Relaxed structures from a DFT study of atomic Cl adsorbed on Si/Ti-terminated Ti5Si3(0001)

They can include metastable forms and reference structures, such as a clean host or a free molecule. Learned potentials proposed many of the starting structures, and made any amorphous part.

A slab (ClSi36Ti54, net moment 3.4 μB), relaxed in rev-vdW-DF2 with the first 48 atoms held:
91
Lattice="12.894 0 0 -6.447 11.1665 0 0 0 22.5" pbc="T T F"
Si 6.447 0.807 6
Si 2.525 1.458 6
Si 10.369 1.458 6
Ti 0 1.858 6
Ti 4.838 2.793 6
Ti 8.056 2.793 6
Si 0 4.529 6
Si 3.922 5.18 6
Si 8.972 5.18 6
Ti 6.447 5.58 6
Ti -1.609 6.515 6
Ti 1.609 6.515 6
Si 6.447 8.251 6
Si -2.525 8.902 6
Si 2.525 8.902 6
Ti 0 9.303 6
Ti -4.838 10.237 6
Ti 4.838 10.237 6
Ti 4.298 0 7.276
Ti 8.596 0 7.276
Ti -2.149 3.722 7.276
Ti 2.149 3.722 7.276
Ti -4.298 7.444 7.276
Ti 4.298 7.444 7.276
Ti 1.609 0.929 8.552
Ti 11.285 0.929 8.552
Ti 6.447 1.864 8.552
Si 3.922 2.264 8.552
Si 8.972 2.264 8.552
Si 0 2.915 8.552
Ti 4.838 4.651 8.552
Ti 8.056 4.651 8.552
Ti 0 5.586 8.552
Si -2.525 5.987 8.552
Si 2.525 5.987 8.552
Si 6.447 6.637 8.552
Ti -1.609 8.373 8.552
Ti 1.609 8.373 8.552
Ti 6.447 9.308 8.552
Si -3.922 9.709 8.552
Si 3.922 9.709 8.552
Si 0 10.36 8.552
Ti 4.298 0 9.829
Ti 8.596 0 9.829
Ti -2.149 3.722 9.829
Ti 2.149 3.722 9.829
Ti -4.298 7.444 9.829
Ti 4.298 7.444 9.829
Ti 1.572 6.537 11.05
Si 6.447 0.755 11.126
Si 2.549 1.472 11.082
Si 10.345 1.472 11.082
Ti 0 1.824 11.084
Ti 4.863 2.808 11.081
Ti 8.03 2.808 11.079
Si 0 4.497 11.116
Si 3.877 5.206 11.126
Si 9.016 5.205 11.126
Ti 6.447 5.55 11.081
Ti -1.573 6.537 11.051
Si 6.447 8.224 11.082
Si -2.554 8.919 11.117
Si 2.552 8.918 11.116
Ti 0 9.26 11.051
Ti -4.868 10.255 11.083
Ti 4.867 10.255 11.084
Ti 4.253 0.008 12.536
Ti 8.641 0.006 12.536
Ti 2.132 3.679 12.536
Ti 10.762 3.679 12.536
Ti 4.327 7.48 12.536
Ti 8.566 7.479 12.536
Ti 1.619 0.934 13.474
Ti 11.275 0.934 13.474
Ti 6.447 1.882 13.481
Ti 4.852 4.643 13.481
Ti 8.04 4.641 13.481
Ti 0 5.585 13.519
Si -2.562 5.965 13.53
Si 2.562 5.965 13.53
Ti -1.611 8.374 13.518
Ti 1.61 8.374 13.519
Ti 6.447 9.297 13.474
Si 0 10.402 13.531
Si 3.954 2.283 13.691
Si 8.941 2.282 13.689
Si 0 2.881 13.699
Si 6.447 6.601 13.691
Si -3.95 9.725 13.696
Si 3.951 9.725 13.699
Cl -0.001 7.444 15.197
